Relaxed structures from a DFT study of SiMe3(OMe) adsorbed on amorphous Al2O3 with 7.2 OH per nm²

They can include metastable forms and reference structures, such as a clean host or a free molecule. Learned potentials proposed many of the starting structures, and made any amorphous part.

A slab (Al36C4H26O62Si), relaxed in r2SCAN+rVV10 with the first 52 atoms held:
129
Lattice="10.3634 0 0 -0.0736 10.699 0 0 0 33" pbc="T T F"
H 0.559 4.656 5
H 9.607 0.713 5.199
H 5.632 10.403 5.731
O 0.467 5.129 5.829
O 9.748 10.666 5.761
H 9.216 6.821 6.071
O 5.081 10.394 6.52
H 5.85 3.325 6.611
H 1.074 0.032 6.696
O 8.667 6.339 6.703
O 9.895 2.857 6.856
O 7.309 9.059 6.923
O 7.394 1.112 7.008
O 5.21 2.731 7.013
O 2.407 3.369 7.13
Al 9.449 4.684 7.081
Al 1.776 5.05 7.104
O 2.843 6.349 7.106
Al 8.641 10.293 7.097
O 1.708 0.529 7.281
Al 1.059 2.227 7.485
Al 5.694 1.061 7.626
O 7.882 4.029 7.639
O 9.609 8.793 7.656
Al 5.698 9.097 7.78
Al 8.473 2.212 7.85
Al 8.071 7.673 7.858
O 3.776 9.044 8.201
Al 3.864 3.176 8.336
O 0.419 4.942 8.326
O 9.387 0.712 8.424
Al 3.141 7.388 8.432
O 4.031 1.361 8.509
O 6.329 7.542 8.528
Al 2.936 10.63 8.5
O 5.972 10.427 8.972
Al 6.879 4.149 9.114
O 0.801 2.328 9.245
O 5.134 4.168 9.174
Al 10.305 8.272 9.16
O 1.593 7.613 9.329
O 9.011 7.104 9.36
O 7.605 2.534 9.503
O 2.728 4.054 9.619
Al 0.226 0.58 9.739
O 4.096 6.629 9.674
Al 0.954 4.024 9.782
O 1.936 10.629 9.955
O 7.274 5.504 10.122
Al 5.875 6.843 10.183
O 9.971 9.604 10.252
Al 4.009 4.947 10.604
Al 5.897 10.124 10.645
Al 8.886 5.939 10.717
O 10.041 4.538 10.95
Al 8.033 1.823 11.086
Al 1.992 7.263 11.077
O 9.754 1.327 11.211
O 6.37 8.446 11.201
O 4.393 10.536 11.502
O 6.886 0.577 11.578
O 2.473 5.643 11.563
O 5.235 5.97 11.614
O 0.267 7.422 11.65
Al 2.557 10.393 11.684
O 4.532 3.557 11.761
Al 10.097 9.124 11.897
O 2.746 8.528 12.054
O 7.7 3.13 12.211
O 2.312 1.431 12.331
O 8.595 5.938 12.528
O 0.89 10.221 12.528
Al 0.407 1.2 12.708
Al 3.506 2.591 12.832
Al 6.043 3.338 12.768
Al 9.571 4.357 12.814
Al 7.06 8.465 12.884
Al 5.348 0.23 13.041
O 8.806 8.645 12.953
Al 2.25 5.341 13.302
Al 5.143 6.124 13.314
O 0.26 2.907 13.367
Al 9.946 7.009 13.413
O 5.091 1.912 13.503
O 0.53 5.481 13.524
H 1.195 3.257 13.656
O 2.622 3.729 13.804
O 6.611 9.972 13.781
O 9.415 0.888 13.917
O 6.035 4.693 13.903
O 3.493 6.545 13.867
O 6.463 7.146 13.866
Al 2.855 8.315 13.92
O 3.883 9.981 13.91
O 0.994 8.025 14.138
O 8.654 4.141 14.422
Al 7.588 5.63 14.406
Al 8.046 10.629 14.621
Al 9.183 2.488 14.846
O 8.92 6.827 14.915
H 3.887 10.071 14.877
H 0.794 8.391 15.006
O 7.619 1.545 15.334
H 8.657 7.679 15.321
O 3.038 8.573 15.686
H 6.853 1.828 15.832
O 8.488 9.439 15.818
H 5.066 4.973 16.058
H 5.289 6.742 16.239
O 10.09 2.39 16.314
O 7.028 5.604 16.304
H 2.847 7.84 16.27
H 0.559 2.851 16.407
H 10.082 5.051 16.404
H 9.039 9.753 16.538
C 5.61 5.757 16.581
C 9.823 5.551 17.334
H 10.153 6.588 17.271
Si 8.013 5.437 17.712
H 5.43 5.672 17.651
H 8.098 2.993 17.834
H -0.009 5.06 18.157
H 7.548 7.787 18.28
H 6.523 3.567 18.444
C 7.596 3.769 18.419
C 7.542 6.847 18.839
H 6.567 6.744 19.317
H 7.969 3.689 19.443
H 8.289 6.931 19.633

A slab (Al36C4H26O62Si), relaxed in r2SCAN+rVV10 with the first 52 atoms held:
129
Lattice="10.3634 0 0 -0.0736 10.699 0 0 0 33" pbc="T T F"
H 0.559 4.656 5
H 9.607 0.713 5.199
H 5.632 10.403 5.731
O 0.467 5.129 5.829
O 9.748 10.666 5.761
H 9.216 6.821 6.071
O 5.081 10.394 6.52
H 5.85 3.325 6.611
H 1.074 0.032 6.696
O 8.667 6.339 6.703
O 9.895 2.857 6.856
O 7.309 9.059 6.923
O 7.394 1.112 7.008
O 5.21 2.731 7.013
O 2.407 3.369 7.13
Al 9.449 4.684 7.081
Al 1.776 5.05 7.104
O 2.843 6.349 7.106
Al 8.641 10.293 7.097
O 1.708 0.529 7.281
Al 1.059 2.227 7.485
Al 5.694 1.061 7.626
O 7.882 4.029 7.639
O 9.609 8.793 7.656
Al 5.698 9.097 7.78
Al 8.473 2.212 7.85
Al 8.071 7.673 7.858
O 3.776 9.044 8.201
Al 3.864 3.176 8.336
O 0.419 4.942 8.326
O 9.387 0.712 8.424
Al 3.141 7.388 8.432
O 4.031 1.361 8.509
O 6.329 7.542 8.528
Al 2.936 10.63 8.5
O 5.972 10.427 8.972
Al 6.879 4.149 9.114
O 0.801 2.328 9.245
O 5.134 4.168 9.174
Al 10.305 8.272 9.16
O 1.593 7.613 9.329
O 9.011 7.104 9.36
O 7.605 2.534 9.503
O 2.728 4.054 9.619
Al 0.226 0.58 9.739
O 4.096 6.629 9.674
Al 0.954 4.024 9.782
O 1.936 10.629 9.955
O 7.274 5.504 10.122
Al 5.875 6.843 10.183
O 9.971 9.604 10.252
Al 4.009 4.947 10.604
Al 5.899 10.12 10.646
Al 8.885 5.942 10.716
O 10.037 4.538 10.945
Al 8.027 1.823 11.087
Al 1.988 7.265 11.073
O 9.75 1.326 11.211
O 6.368 8.443 11.213
O 4.395 10.54 11.501
O 6.886 0.57 11.585
O 2.471 5.645 11.556
O 5.239 5.971 11.62
O 0.265 7.422 11.645
Al 2.56 10.397 11.68
O 4.532 3.562 11.768
Al 10.097 9.123 11.898
O 2.744 8.534 12.042
O 7.685 3.133 12.202
O 2.317 1.431 12.331
O 8.592 5.943 12.522
O 0.893 10.222 12.522
Al 0.411 1.2 12.703
Al 3.507 2.593 12.836
Al 6.039 3.349 12.779
Al 9.568 4.36 12.802
Al 7.061 8.46 12.9
Al 5.359 0.232 13.038
O 8.807 8.638 12.955
O 0.263 2.91 13.348
Al 2.243 5.345 13.293
Al 5.146 6.126 13.321
Al 9.935 7.005 13.41
O 5.094 1.913 13.508
O 0.524 5.479 13.517
H 1.195 3.263 13.639
O 2.62 3.736 13.799
O 3.488 6.56 13.849
O 6.619 9.975 13.796
O 9.432 0.889 13.924
O 6.022 4.695 13.936
O 6.465 7.141 13.898
Al 2.841 8.325 13.902
O 3.893 9.975 13.904
O 0.986 8.021 14.121
O 8.65 4.128 14.394
Al 7.582 5.606 14.442
Al 8.06 10.635 14.629
Al 9.209 2.493 14.844
O 8.926 6.811 14.93
H 3.896 10.048 14.874
H 0.831 8.313 15.027
H 8.67 7.666 15.335
O 7.652 1.55 15.36
O 2.979 8.587 15.675
H 6.855 1.86 15.787
H 3.922 5.562 15.812
O 8.518 9.441 15.813
H 2.985 7.817 16.243
H 5.639 8.137 16.238
O 10.156 2.468 16.288
H 0.662 2.866 16.296
O 7.191 5.413 16.405
H 4.488 4.056 16.516
H 9.212 4.962 16.489
H 9.115 9.744 16.501
C 4.321 5.115 16.721
C 8.418 5.219 17.178
C 5.822 7.791 17.257
Si 5.854 5.943 17.351
H 3.548 5.187 17.493
H 6.775 8.217 17.581
H 8.669 6.14 17.707
H 8.267 4.4 17.878
H 5.032 8.202 17.892
C 6.123 5.376 19.108
H 6.211 4.29 19.187
H 6.992 5.825 19.589
H 5.242 5.671 19.684

A slab (Al36C4H26O62Si), relaxed in r2SCAN+rVV10 with the first 52 atoms held:
129
Lattice="10.3634 0 0 -0.0736 10.699 0 0 0 33" pbc="T T F"
H 0.559 4.656 5
H 9.607 0.713 5.199
H 5.632 10.403 5.731
O 0.467 5.129 5.829
O 9.748 10.666 5.761
H 9.216 6.821 6.071
O 5.081 10.394 6.52
H 5.85 3.325 6.611
H 1.074 0.032 6.696
O 8.667 6.339 6.703
O 9.895 2.857 6.856
O 7.309 9.059 6.923
O 7.394 1.112 7.008
O 5.21 2.731 7.013
O 2.407 3.369 7.13
Al 9.449 4.684 7.081
Al 1.776 5.05 7.104
O 2.843 6.349 7.106
Al 8.641 10.293 7.097
O 1.708 0.529 7.281
Al 1.059 2.227 7.485
Al 5.694 1.061 7.626
O 7.882 4.029 7.639
O 9.609 8.793 7.656
Al 5.698 9.097 7.78
Al 8.473 2.212 7.85
Al 8.071 7.673 7.858
O 3.776 9.044 8.201
Al 3.864 3.176 8.336
O 0.419 4.942 8.326
O 9.387 0.712 8.424
Al 3.141 7.388 8.432
O 4.031 1.361 8.509
O 6.329 7.542 8.528
Al 2.936 10.63 8.5
O 5.972 10.427 8.972
Al 6.879 4.149 9.114
O 0.801 2.328 9.245
O 5.134 4.168 9.174
Al 10.305 8.272 9.16
O 1.593 7.613 9.329
O 9.011 7.104 9.36
O 7.605 2.534 9.503
O 2.728 4.054 9.619
Al 0.226 0.58 9.739
O 4.096 6.629 9.674
Al 0.954 4.024 9.782
O 1.936 10.629 9.955
O 7.274 5.504 10.122
Al 5.875 6.843 10.183
O 9.971 9.604 10.252
Al 4.009 4.947 10.604
Al 5.899 10.12 10.646
Al 8.885 5.942 10.716
O 10.037 4.538 10.945
Al 8.027 1.822 11.087
Al 1.987 7.265 11.073
O 9.75 1.326 11.211
O 6.368 8.443 11.213
O 4.395 10.539 11.501
O 6.886 0.57 11.585
O 2.471 5.645 11.556
O 5.239 5.971 11.62
O 0.265 7.421 11.645
Al 2.56 10.397 11.68
O 4.532 3.562 11.768
Al 10.097 9.123 11.898
O 2.744 8.533 12.042
O 7.684 3.133 12.202
O 2.316 1.431 12.331
O 8.592 5.942 12.522
O 0.892 10.222 12.522
Al 0.411 1.2 12.703
Al 3.507 2.593 12.836
Al 6.039 3.348 12.779
Al 9.568 4.359 12.802
Al 7.061 8.459 12.9
Al 5.358 0.232 13.038
O 8.807 8.637 12.954
O 0.262 2.91 13.348
Al 2.243 5.345 13.293
Al 5.146 6.126 13.321
Al 9.935 7.005 13.41
O 5.094 1.913 13.508
O 0.524 5.479 13.517
H 1.195 3.263 13.639
O 2.62 3.736 13.799
O 3.489 6.559 13.85
O 6.619 9.975 13.796
O 9.431 0.889 13.924
O 6.022 4.695 13.936
O 6.466 7.141 13.898
Al 2.841 8.324 13.902
O 3.892 9.975 13.904
O 0.986 8.02 14.121
O 8.65 4.128 14.393
Al 7.582 5.605 14.442
Al 8.059 10.636 14.63
Al 9.209 2.493 14.844
O 8.925 6.811 14.93
H 3.896 10.047 14.874
H 0.833 8.309 15.029
H 8.67 7.666 15.335
O 7.653 1.55 15.361
O 2.978 8.587 15.675
H 6.856 1.861 15.79
H 3.924 5.546 15.811
O 8.517 9.44 15.813
H 2.991 7.816 16.242
H 5.631 8.129 16.237
O 10.157 2.467 16.288
H 0.663 2.867 16.296
O 7.192 5.41 16.405
H 4.492 4.044 16.523
H 9.213 4.961 16.488
H 9.117 9.742 16.499
C 4.322 5.105 16.722
C 8.42 5.216 17.178
C 5.818 7.785 17.256
Si 5.854 5.936 17.351
H 3.549 5.178 17.493
H 6.772 8.212 17.576
H 8.669 6.137 17.708
H 8.27 4.397 17.877
H 5.031 8.195 17.894
C 6.125 5.371 19.108
H 6.215 4.285 19.187
H 6.994 5.822 19.588
H 5.243 5.664 19.685

A slab (Al36C4H26O62Si), relaxed in r2SCAN+rVV10 with the first 52 atoms held:
129
Lattice="10.3634 0 0 -0.0736 10.699 0 0 0 33" pbc="T T F"
H 0.559 4.656 5
H 9.607 0.713 5.199
H 5.632 10.403 5.731
O 0.467 5.129 5.829
O 9.748 10.666 5.761
H 9.216 6.821 6.071
O 5.081 10.394 6.52
H 5.85 3.325 6.611
H 1.074 0.032 6.696
O 8.667 6.339 6.703
O 9.895 2.857 6.856
O 7.309 9.059 6.923
O 7.394 1.112 7.008
O 5.21 2.731 7.013
O 2.407 3.369 7.13
Al 9.449 4.684 7.081
Al 1.776 5.05 7.104
O 2.843 6.349 7.106
Al 8.641 10.293 7.097
O 1.708 0.529 7.281
Al 1.059 2.227 7.485
Al 5.694 1.061 7.626
O 7.882 4.029 7.639
O 9.609 8.793 7.656
Al 5.698 9.097 7.78
Al 8.473 2.212 7.85
Al 8.071 7.673 7.858
O 3.776 9.044 8.201
Al 3.864 3.176 8.336
O 0.419 4.942 8.326
O 9.387 0.712 8.424
Al 3.141 7.388 8.432
O 4.031 1.361 8.509
O 6.329 7.542 8.528
Al 2.936 10.63 8.5
O 5.972 10.427 8.972
Al 6.879 4.149 9.114
O 0.801 2.328 9.245
O 5.134 4.168 9.174
Al 10.305 8.272 9.16
O 1.593 7.613 9.329
O 9.011 7.104 9.36
O 7.605 2.534 9.503
O 2.728 4.054 9.619
Al 0.226 0.58 9.739
O 4.096 6.629 9.674
Al 0.954 4.024 9.782
O 1.936 10.629 9.955
O 7.274 5.504 10.122
Al 5.875 6.843 10.183
O 9.971 9.604 10.252
Al 4.009 4.947 10.604
Al 5.888 10.121 10.643
Al 8.892 5.931 10.698
O 10.054 4.552 10.948
Al 8.019 1.814 11.085
Al 1.991 7.271 11.085
O 9.743 1.318 11.219
O 6.375 8.445 11.187
O 4.391 10.526 11.509
O 6.895 0.55 11.576
O 2.478 5.653 11.568
O 5.233 5.973 11.62
O 0.272 7.428 11.669
Al 2.551 10.398 11.689
O 4.526 3.562 11.75
Al 10.097 9.129 11.898
O 2.731 8.539 12.07
O 7.64 3.121 12.176
O 2.324 1.419 12.329
O 8.617 5.929 12.51
O 0.873 10.233 12.543
Al 0.399 1.217 12.727
Al 3.504 2.591 12.818
Al 6.017 3.329 12.768
Al 9.679 4.353 12.811
Al 7.065 8.497 12.864
O 8.816 8.625 12.964
Al 5.349 0.228 13.05
O 0.337 2.934 13.282
Al 2.271 5.354 13.311
Al 5.128 6.138 13.323
O 5.076 1.91 13.487
O 0.551 5.512 13.541
Al 9.965 7.038 13.458
H 1.253 3.256 13.627
O 2.668 3.752 13.796
O 6.49 7.141 13.805
O 6.623 9.976 13.778
O 6.048 4.711 13.903
O 3.495 6.569 13.878
Al 2.853 8.332 13.941
O 3.906 9.957 13.927
O 9.418 0.96 13.976
Al 7.641 5.63 14.084
O 0.986 8.048 14.18
O 8.641 4.132 14.335
Al 8.049 10.645 14.635
Al 9.03 2.507 14.933
O 8.858 6.735 14.94
H 3.93 10.072 14.89
H 0.844 8.335 15.09
H 2.732 1.298 15.165
H 8.577 7.584 15.341
O 7.535 1.505 15.358
O 3.008 8.542 15.72
H 4.714 3.76 15.779
O 8.508 9.405 15.772
H 6.765 1.576 15.965
C 2.57 1.173 16.238
H 3.076 7.739 16.237
H 2.466 0.102 16.438
O 9.985 2.615 16.361
H 1.616 1.653 16.474
H 10.295 3.489 16.6
H 8.999 9.669 16.552
C 4.325 3.675 16.794
H 3.414 4.277 16.843
O 5.383 1.083 16.895
H 6.342 10.001 16.901
Si 3.956 1.91 17.228
H 4.599 9.833 17.173
C 5.477 10.45 17.391
H 5.058 4.104 17.483
H 5.652 10.462 18.471
C 3.579 1.73 19.047
H 3.353 0.696 19.318
H 2.701 2.328 19.304
H 4.409 2.071 19.67
